Relaxed structures: Pnma SrHfO3(001) on P31c Ge3N4(10-10)

1 cell of SrHfO3(001) on 1 of Ge3N4(10-10), with [100] along [0001]; the film is strained by +2.7% and +0.8% in the plane and −1.3% along its normal. The learned potential PET-MAD placed the film on the substrate, for up to three pairs of terminations. DFT then relaxed up to 6 Å on each side of the interface, with the rest of the substrate held and the rest of the film rigid, and the same atoms of each slab alone.

The interface (36 Ge, 14 Hf, 48 N, 42 O and 14 Sr atoms), relaxed in r2SCAN+rVV10:
154
Lattice="5.9356 0 0 0 8.2073 0 0 0 53.76" pbc="T T F"
Ge 5.858 0.799 6.702
N 1.714 1.063 6.848
N 2.252 4.078 7.057
N 4.511 1.734 7.333
N 0.108 7.285 7.284
Ge 2.747 2.467 7.397
N 3.145 6.63 7.674
Ge 1.814 7.738 7.944
Ge 2.812 4.948 8.52
Ge 4.748 6.827 8.507
Ge 4.685 1.698 9.245
N 4.598 5.161 9.232
N 3.068 2.528 9.347
N 1.698 0.004 9.719
N 0.208 2.604 9.754
N 4.726 8.18 9.753
N 1.564 5.278 9.896
Ge 5.91 4.372 10.233
Ge 1.727 1.727 10.299
Ge 1.751 6.816 10.881
Ge 4.731 7.851 11.525
N 0.26 6.886 11.943
N 3.227 6.915 11.96
N 1.616 1.777 12.129
N 5.563 4.104 12.057
N 4.583 1.226 12.447
Ge 5.935 2.436 12.737
Ge 5.935 5.526 13.161
Ge 2.967 1.423 13.322
Ge 2.967 6.54 13.746
N 1.616 5.329 14.036
N 2.595 0 14.426
N 4.583 5.88 14.354
N 0.26 2.811 14.524
N 3.227 2.782 14.54
Ge 1.762 3.767 14.995
Ge 4.73 2.712 15.604
Ge 2.967 0.245 16.21
Ge 4.73 5.831 16.186
N 4.583 1.101 16.477
N 1.767 4.104 16.796
N 4.735 4.104 16.796
N 0.26 6.717 16.812
N 3.227 6.717 16.779
N 1.616 1.101 17.114
Ge 5.935 0.245 17.381
Ge 1.762 5.831 17.405
Ge 1.762 2.712 17.987
Ge 4.73 3.767 18.596
N 0.26 2.782 19.051
N 3.227 2.811 19.067
N 5.563 0 19.165
N 1.616 5.88 19.237
N 4.583 5.329 19.555
Ge 5.935 6.54 19.845
Ge 5.935 1.423 20.269
Ge 2.967 5.526 20.43
Ge 2.967 2.436 20.854
N 1.616 1.226 21.144
N 4.583 1.777 21.462
N 2.595 4.104 21.534
N 0.26 6.915 21.631
N 3.227 6.886 21.648
Ge 1.761 7.859 22.061
Ge 4.723 6.805 22.725
Ge 4.662 1.73 23.303
Ge 2.931 4.369 23.358
N 1.733 0.008 23.815
N 3.138 2.606 23.829
N 4.503 5.293 23.782
N 4.695 0.003 23.879
N 0.02 2.582 24.301
N 1.592 5.162 24.308
Ge 1.672 1.728 24.381
Ge 1.777 6.829 25.017
Ge 5.811 4.883 25.116
Ge 4.759 7.677 25.646
N 0.207 6.599 25.952
N 1.546 1.719 26.217
Ge 5.705 2.368 26.238
N 3.057 7.229 26.23
N 5.446 4.045 26.731
N 4.689 0.962 26.784
Ge 2.825 0.729 26.949
O 2.698 4.442 28.186
O 2.582 0.55 28.635
Sr 1.427 6.422 28.679
O 4.761 6.631 28.866
Hf 4.412 4.568 28.985
Sr 1.426 2.7 29.234
O 4.824 2.489 29.319
Hf 4.619 0.407 29.39
O 0.462 0.234 30.332
O 0.478 4.77 30.306
O 3.514 4.722 30.815
O 3.622 0.246 31.033
O 1.838 2.513 31.638
Hf 1.744 4.591 31.949
Hf 1.737 0.464 32.007
Sr 4.515 2.572 32.049
Sr 4.928 6.491 31.952
O 1.643 6.623 32.349
O 0.104 0.765 33.241
O 0.075 4.313 33.216
O 3.036 0.778 33.597
O 3.036 4.284 33.596
O 4.608 6.635 34.458
Hf 4.698 0.479 34.837
Sr 1.553 2.531 34.789
Hf 4.699 4.583 34.838
Sr 1.909 6.635 34.887
O 4.79 2.531 35.216
O 0.425 0.181 36.078
O 0.426 4.882 36.078
O 3.393 0.181 36.439
O 3.393 4.882 36.439
O 1.822 2.531 37.302
Sr 4.876 6.635 37.631
Hf 1.73 0.479 37.68
Sr 4.521 2.531 37.729
Hf 1.731 4.583 37.68
O 1.639 6.635 38.059
O 0.069 0.779 38.92
O 0.068 4.283 38.922
O 3.036 0.778 39.282
O 3.036 4.284 39.282
O 4.608 6.635 40.144
Hf 4.698 0.479 40.522
Sr 1.553 2.531 40.474
Hf 4.699 4.583 40.523
Sr 1.909 6.635 40.572
O 4.79 2.531 40.902
O 0.425 0.181 41.764
O 0.426 4.882 41.764
O 3.393 0.181 42.125
O 3.393 4.882 42.125
O 1.852 2.532 43.03
Sr 4.896 6.635 43.308
Hf 1.764 0.468 43.395
Sr 4.471 2.532 43.386
Hf 1.764 4.594 43.396
O 1.57 6.636 43.755
O 5.854 0.716 44.426
O 5.854 4.345 44.427
O 2.972 0.648 45.04
O 2.974 4.415 45.038
Hf 4.956 0.52 46.147
Hf 4.957 4.545 46.148
O 4.526 6.637 46.157
Sr 1.91 6.639 46.275
Sr 1.867 2.535 46.412
O 4.508 2.534 46.521
O 0.69 0.433 47.102
O 0.691 4.634 47.103

The strained slab of Pnma SrHfO3(001) alone (14 Hf, 42 O and 14 Sr atoms), relaxed in r2SCAN+rVV10:
70
Lattice="5.9356 0 0 0 8.2073 0 0 0 32" pbc="T T F"
O 2.828 0.527 6.575
O 2.828 4.541 6.575
O 4.939 6.637 7.165
Sr 1.625 6.638 7.251
Sr 1.593 2.534 7.405
Hf 4.487 0.441 7.542
Hf 4.487 4.627 7.542
O 4.891 2.534 7.554
O 0.529 0.318 8.629
O 0.529 4.749 8.629
O 3.586 0.239 9.255
O 3.586 4.828 9.255
O 1.938 2.533 9.914
Hf 1.738 0.492 10.286
Hf 1.738 4.575 10.286
Sr 4.973 6.637 10.304
Sr 4.543 2.534 10.372
O 1.642 6.637 10.643
O 0.108 0.776 11.545
O 0.109 4.29 11.546
O 3.06 0.78 11.919
O 3.061 4.287 11.918
O 4.632 6.637 12.78
Sr 1.578 2.533 13.11
Hf 4.722 0.481 13.159
Hf 4.723 4.585 13.159
Sr 1.933 6.637 13.208
O 4.814 2.533 13.538
O 0.45 0.183 14.4
O 0.45 4.884 14.4
O 3.417 0.183 14.761
O 3.418 4.884 14.761
O 1.847 2.533 15.624
Hf 1.755 0.481 16.002
Hf 1.755 4.585 16.002
Sr 4.901 6.637 15.953
Sr 4.545 2.533 16.051
O 1.663 6.637 16.381
O 0.093 0.781 17.242
O 0.093 4.285 17.243
O 3.06 0.78 17.604
O 3.061 4.287 17.604
O 4.632 6.637 18.466
Hf 4.722 0.481 18.844
Sr 1.578 2.533 18.796
Hf 4.723 4.585 18.845
Sr 1.933 6.637 18.894
O 4.814 2.533 19.224
O 0.45 0.183 20.085
O 0.45 4.884 20.085
O 3.417 0.183 20.447
O 3.418 4.884 20.446
O 1.876 2.534 21.352
Sr 4.921 6.637 21.63
Hf 1.788 0.47 21.717
Sr 4.495 2.534 21.707
Hf 1.788 4.596 21.718
O 1.594 6.638 22.077
O 5.878 0.718 22.748
O 5.878 4.347 22.748
O 2.996 0.65 23.362
O 2.998 4.418 23.36
Hf 4.98 0.522 24.469
Hf 4.982 4.547 24.47
O 4.55 6.639 24.478
Sr 1.934 6.641 24.596
Sr 1.891 2.537 24.734
O 4.532 2.536 24.843
O 0.714 0.435 25.423
O 0.715 4.636 25.425

The interface (36 Ge, 14 Hf, 48 N, 42 O and 14 Sr atoms), relaxed in r2SCAN+rVV10:
154
Lattice="5.9356 0 0 0 8.2073 0 0 0 53.76" pbc="T T F"
Ge 5.858 0.799 6.589
N 1.714 1.063 6.735
N 2.252 4.078 6.944
N 4.511 1.734 7.219
N 0.108 7.285 7.171
Ge 2.747 2.467 7.284
N 3.145 6.63 7.561
Ge 1.814 7.738 7.831
Ge 2.812 4.948 8.407
Ge 4.748 6.827 8.393
Ge 4.685 1.698 9.132
N 4.598 5.161 9.119
N 3.068 2.528 9.233
N 1.698 0.004 9.605
N 0.208 2.604 9.64
N 4.726 8.18 9.64
N 1.564 5.278 9.783
Ge 5.91 4.372 10.12
Ge 1.727 1.727 10.186
Ge 1.751 6.816 10.768
Ge 4.731 7.851 11.412
N 0.26 6.886 11.829
N 3.227 6.915 11.846
N 5.563 4.104 11.944
N 1.616 1.777 12.015
N 4.583 1.226 12.334
Ge 5.935 2.436 12.623
Ge 5.935 5.526 13.048
Ge 2.967 1.423 13.209
Ge 2.967 6.54 13.633
N 1.616 5.329 13.923
N 4.583 5.88 14.241
N 2.595 0 14.313
N 0.26 2.811 14.41
N 3.227 2.782 14.427
Ge 1.762 3.767 14.881
Ge 4.73 2.712 15.49
Ge 2.967 0.245 16.097
Ge 4.73 5.831 16.073
N 4.583 1.101 16.364
N 1.767 4.104 16.682
N 4.735 4.104 16.682
N 0.26 6.717 16.699
N 3.227 6.717 16.665
N 1.616 1.101 17
Ge 5.935 0.245 17.267
Ge 1.762 5.831 17.291
Ge 1.762 2.712 17.874
Ge 4.73 3.767 18.483
N 0.26 2.782 18.937
N 3.227 2.811 18.954
N 5.563 0 19.051
N 1.616 5.88 19.123
N 4.583 5.329 19.441
Ge 5.935 6.54 19.731
Ge 5.935 1.423 20.156
Ge 2.967 5.526 20.316
Ge 2.967 2.436 20.741
N 1.616 1.226 21.03
N 4.583 1.777 21.349
N 2.595 4.104 21.421
N 0.26 6.915 21.518
N 3.227 6.886 21.535
Ge 1.762 7.865 21.964
Ge 4.726 6.82 22.61
Ge 4.69 1.764 23.202
Ge 2.964 4.359 23.21
N 4.529 5.267 23.615
N 1.722 0.019 23.733
N 3.155 2.614 23.733
N 4.698 0.022 23.787
N 0.069 2.678 24.08
N 1.623 5.159 24.123
Ge 1.648 1.77 24.257
Ge 5.882 4.604 24.763
Ge 1.706 6.789 24.904
Ge 4.762 7.61 25.521
N 0.173 6.513 25.827
N 1.608 1.721 26.102
N 3.063 7.095 26.119
N 5.685 4.027 26.505
Ge 5.851 2.268 26.643
Ge 2.7 0.524 26.854
N 4.638 0.813 26.855
O 3.333 4.338 27.995
O 1.76 0.266 28.317
O 5.868 2.413 28.566
Hf 5.12 4.479 28.572
Sr 2.236 6.185 28.863
Hf 5.603 0.321 29.046
O 5.423 6.498 29.028
Sr 2.404 2.543 29.243
O 3.997 0.72 30.16
O 4.21 4.106 30.442
O 1.16 4.395 30.365
O 0.805 0.472 30.694
O 2.733 6.516 31.387
Sr 5.609 6.362 31.712
Hf 2.629 0.308 31.808
Sr 5.491 2.438 31.755
Hf 2.652 4.474 31.795
O 2.586 2.391 32.063
O 4.291 0.096 33.033
O 4.278 4.734 33.117
O 1.358 0.039 33.401
O 1.359 4.74 33.401
O 5.722 2.389 34.263
Hf 5.631 0.338 34.642
Hf 5.632 4.441 34.641
Sr 2.841 6.493 34.593
Sr 2.486 2.389 34.691
O 5.54 6.493 35.02
O 3.969 0.636 35.883
O 3.969 4.143 35.883
O 1.001 0.636 36.243
O 1.001 4.143 36.244
O 2.572 6.493 37.106
Sr 5.454 2.389 37.435
Hf 2.663 0.338 37.484
Hf 2.664 4.441 37.485
Sr 5.809 6.493 37.533
O 2.756 2.389 37.864
O 4.326 0.038 38.726
O 4.326 4.741 38.724
O 1.358 0.039 39.086
O 1.359 4.74 39.087
O 5.722 2.389 39.948
Hf 5.631 0.338 40.327
Hf 5.632 4.441 40.327
Sr 2.841 6.493 40.278
Sr 2.486 2.389 40.376
O 5.54 6.493 40.706
O 3.969 0.636 41.568
O 3.969 4.143 41.568
O 1.001 0.636 41.929
O 1.001 4.143 41.929
O 2.664 6.504 42.805
Hf 2.621 0.343 43.192
Sr 5.486 2.399 43.167
Hf 2.691 4.44 43.18
Sr 5.731 6.472 43.194
O 2.716 2.391 43.54
O 4.468 0.166 44.243
O 1.124 4.822 44.485
O 4.111 4.608 44.681
O 1.448 0.095 44.893
O 5.762 2.396 45.867
Hf 5.396 0.311 45.957
Hf 0.027 4.5 46.042
Sr 2.599 2.362 46.072
Sr 2.766 6.46 46.14
O 5.528 6.487 46.319
O 3.75 0.447 46.953
O 1.651 4.409 47.09

The strained slab of Pnma SrHfO3(001) alone (14 Hf, 42 O and 14 Sr atoms), relaxed in r2SCAN+rVV10:
70
Lattice="5.9356 0 0 0 8.2073 0 0 0 33.6" pbc="T T F"
O 3.666 4.547 7.223
O 1.52 0.32 7.297
O 5.723 2.495 7.996
Sr 2.515 2.515 8.125
Sr 2.687 6.605 8.207
Hf 5.822 0.45 8.302
Hf 5.294 4.484 8.255
O 5.459 6.588 8.398
O 3.838 0.682 9.358
O 1.252 4.422 9.532
O 4.26 4.224 9.863
O 0.824 0.57 10.008
O 2.62 6.596 10.741
Hf 2.662 0.426 11.068
Sr 5.495 2.446 11.078
Hf 2.614 4.545 11.096
Sr 5.707 6.562 11.101
O 2.606 2.484 11.423
O 4.314 0.198 12.288
O 4.236 4.863 12.427
O 1.323 0.134 12.692
O 1.324 4.834 12.693
O 5.688 2.484 13.554
Hf 5.596 0.433 13.933
Hf 5.597 4.535 13.932
Sr 2.807 6.587 13.884
Sr 2.451 2.484 13.982
O 5.506 6.587 14.312
O 3.934 0.731 15.174
O 3.934 4.237 15.174
O 0.966 0.731 15.535
O 0.967 4.237 15.535
O 2.537 6.588 16.397
Sr 5.419 2.484 16.727
Hf 2.629 0.432 16.776
Hf 2.629 4.535 16.776
Sr 5.775 6.587 16.825
O 2.721 2.484 17.155
O 4.291 0.133 18.017
O 4.291 4.835 18.016
O 1.323 0.134 18.378
O 1.324 4.834 18.378
O 5.688 2.484 19.239
Hf 5.596 0.433 19.619
Hf 5.597 4.535 19.618
Sr 2.807 6.587 19.57
Sr 2.451 2.484 19.668
O 5.506 6.587 19.997
O 3.934 0.731 20.859
O 3.934 4.237 20.859
O 0.966 0.731 21.22
O 0.967 4.237 21.221
O 2.63 6.598 22.096
Hf 2.587 0.438 22.484
Sr 5.451 2.494 22.459
Hf 2.657 4.535 22.472
Sr 5.696 6.567 22.485
O 2.682 2.486 22.831
O 4.434 0.261 23.535
O 1.089 4.916 23.776
O 4.076 4.703 23.972
O 1.413 0.19 24.184
Hf 5.361 0.406 25.248
O 5.727 2.49 25.158
Hf 5.928 4.594 25.334
Sr 2.564 2.457 25.364
Sr 2.731 6.554 25.431
O 5.493 6.581 25.61
O 3.715 0.541 26.245
O 1.617 4.503 26.381
